Relaxed surfaces of RuTc2Zr4SnBa (P4/nmm)

Miller indices refer to the conventional cell with roughly a = 4.6 Å, c = 19.1 Å. A slab's termination, or an adsorbate's site, needn't be the most stable one. Unless it was free, the lattice is the bulk crystal's, which may come from another functional.

A (001) slab (2 Ba, 2 Ru, 2 Sn, 4 Tc and 8 Zr atoms), relaxed in r2SCAN:
18
Lattice="4.6778 0 0 0 4.6778 0 0 0 31.8569" pbc="T T F"
Ba 3.508 3.508 7.871
Sn 1.169 1.169 9.137
Zr 3.508 1.169 11.135
Zr 1.169 3.508 11.135
Tc 3.508 3.508 12.635
Tc 1.169 1.169 12.656
Zr 3.508 1.169 14.304
Zr 1.169 3.508 14.304
Ru 1.169 1.169 15.921
Ru 3.508 3.508 15.936
Zr 3.508 1.169 17.552
Zr 1.169 3.508 17.552
Tc 1.169 1.169 19.222
Tc 3.508 3.508 19.201
Zr 3.508 1.169 20.722
Zr 1.169 3.508 20.722
Sn 3.508 3.508 22.72
Ba 1.169 1.169 23.986
